Relaxed structures: In0.625Ga0.375As0.9375P0.0625/In0.75Al0.25As0.25P0.75 on InP(001)

Each layer is strained to the substrate's lattice, and an alloy is one quasirandom cell.

A superlattice of the two layers (Al8As27Ga9In31P21), relaxed in r2SCAN:
96
Lattice="8.3226 0 0 0 8.3226 0 0 0 35.0877" pbc="T T T"
In 8.285 4.124 0.607
Ga 4.218 0.011 0.676
In 8.26 0.028 0.666
Ga 4.195 4.137 0.665
As 2.161 4.134 2.045
As 2.172 0.026 2.053
P 6.139 8.262 2.131
As 6.156 4.222 2.152
Ga 6.193 6.295 3.53
In 6.203 2.034 3.627
In 2.094 6.241 3.597
In 2.111 2.083 3.656
As 8.186 6.255 5.02
As 4.272 6.252 5.068
As 4.166 2.076 5.243
As 8.312 2.075 5.185
In 4.207 4.217 6.718
In 8.268 4.213 6.705
In 4.198 8.271 6.73
In 8.277 8.276 6.718
As 2.088 4.271 8.253
As 2.086 8.212 8.257
As 6.227 4.161 8.374
As 6.23 8.322 8.375
In 2.121 2.074 9.734
Ga 2.12 6.247 9.716
Ga 6.223 6.241 9.725
Ga 6.212 2.079 9.751
As 0.007 6.237 11.009
As 8.219 2.077 11.139
As 4.179 6.252 11.165
As 4.276 2.065 11.295
Ga 4.205 4.207 12.598
In 8.296 4.208 12.641
In 8.247 8.266 12.64
Ga 4.246 8.268 12.667
As 2.206 4.184 14.025
As 2.169 8.298 14.012
As 6.127 4.293 14.132
P 6.158 8.192 14.138
In 6.198 2.047 15.515
In 2.127 2.073 15.56
In 2.118 6.249 15.64
Ga 6.189 6.283 15.612
As 8.309 2.193 17.053
As 8.211 6.143 17.073
As 4.18 1.97 17.152
As 4.264 6.349 17.169
In 8.267 0.029 18.525
Al 4.232 0.027 18.621
In 4.182 4.137 18.602
Al 8.293 4.134 18.565
P 1.963 4.074 19.94
As 2.159 0.092 19.966
P 6.169 0.109 20.011
P 6.354 4.057 19.976
Al 2.062 2.135 21.363
Al 6.252 2.101 21.357
In 2.059 6.2 21.387
In 6.255 6.229 21.357
P 4.163 2.123 22.623
P 8.314 2.093 22.661
P 4.168 6.22 22.803
P 8.308 6.234 22.848
In 4.195 0.048 24.175
In 8.283 0.046 24.218
In 4.166 4.127 24.237
In 8.319 4.121 24.275
As 2.085 0.006 25.735
P 6.233 0.011 25.729
P 2.105 4.153 25.744
P 6.219 4.152 25.739
In 6.207 2.084 27.216
In 6.209 6.238 27.23
In 2.12 2.116 27.264
In 2.118 6.204 27.282
P 4.179 1.988 28.746
As 8.31 2.197 28.771
As 8.309 6.12 28.836
P 4.18 6.329 28.805
Al 4.208 0.033 30.115
In 8.288 0.03 30.232
In 4.168 4.123 30.166
Al 8.317 4.116 30.293
As 2.227 0.106 31.588
P 6.1 0.105 31.576
P 2.022 4.051 31.612
P 6.302 4.055 31.6
In 6.184 6.247 32.949
Al 2.125 2.111 33.026
Al 6.197 2.077 32.955
In 2.133 6.214 33.005
P 8.293 2.052 34.179
P 8.302 6.26 34.332
P 4.197 2.095 34.379
P 4.181 6.226 34.529
